Relaxed crystal structures

Gd3Rh2Tl3 (P-62m), relaxed in r2SCAN:
{"group": "P-62m", "cell": {"a": 7.684, "c": 3.699}, "sites": [["Gd", "3f", 0.4186, 0, 0], ["Rh", "2d", "1/3", "2/3", 0.5], ["Tl", "3g", 0.7603, 0, 0.5]]}

FeRh6B3 (Cm), relaxed in r2SCAN:
{"group": "Cm", "cell": {"a": 12.899, "b": 7.45, "c": 4.749, "beta": 90.16}, "sites": [["Fe", "4b", 0, 0.1782, 0], ["Rh", "2a", 0.061, 0, 0.4881], ["Rh", "2a", 0.1763, 0, 0.9716], ["Rh", "2a", 0.2714, 0, 0.4767], ["Rh", "2a", 0.3973, 0, 0.0049], ["Rh", "2a", 0.6016, 0, 0.8228], ["Rh", "2a", 0.8585, 0, 0.2965], ["Rh", "4b", 0.1656, 0.3124, 0.3073], ["Rh", "4b", 0.2941, 0.312, 0.8212], ["Rh", "4b", 0.4604, 0.1909, 0.494], ["B", "2a", 0.5396, 0, 0.2299], ["B", "2a", 0.9117, 0, 0.7085], ["B", "4b", 0.1369, 0.2221, 0.7115], ["B", "4b", 0.3254, 0.2146, 0.2269]]}

TaCo2B2 (I4/mmm), relaxed in r2SCAN:
{"group": "I4/mmm", "cell": {"a": 3.354, "c": 8.42}, "sites": [["Ta", "2a", 0, 0, 0], ["Co", "4d", 0, 0.5, 0.25], ["B", "4e", 0, 0, 0.3911]]}

TaCo2B2 (C2/m), relaxed in r2SCAN:
{"group": "C2/m", "cell": {"a": 8.315, "b": 3.142, "c": 8.118, "beta": 113.85}, "sites": [["Ta", "4i", 0.1439, 0, 0.3403], ["Co", "2a", 0, 0, 0], ["Co", "2d", 0, 0.5, 0.5], ["Co", "4i", 0.3431, 0, 0.1427], ["B", "4i", 0.333, 0, 0.8743], ["B", "4i", 0.1471, 0, 0.6634]]}

AlIr2O6 (P321), relaxed in r2SCAN:
{"group": "P321", "cell": {"a": 8.5, "c": 4.258}, "sites": [["Al", "1a", 0, 0, 0], ["Al", "2d", "1/3", "2/3", 0.4931], ["Ir", "3e", 0.3459, 0, 0], ["Ir", "3f", 0.6805, 0, 0.5], ["O", "6g", 0.1025, 0.215, 0.2307], ["O", "6g", 0.1193, 0.5738, 0.2557], ["O", "6g", 0.2158, 0.4519, 0.7286]]}

AlIr2O6 (P42/mnm), relaxed in r2SCAN:
{"group": "P4_2/mnm", "cell": {"a": 4.446, "c": 9.138}, "sites": [["Al", "2a", 0, 0, 0], ["Ir", "4e", 0, 0, 0.3313], ["O", "4f", 0.3013, 0.3013, 0], ["O", "8j", 0.3076, 0.3076, 0.3389]]}

La (P63/mmc), relaxed in r2SCAN:
{"group": "P6_3/mmc", "cell": {"a": 3.781, "c": 12.036}, "sites": [["La", "2a", 0, 0, 0], ["La", "2c", "1/3", "2/3", 0.25]]}
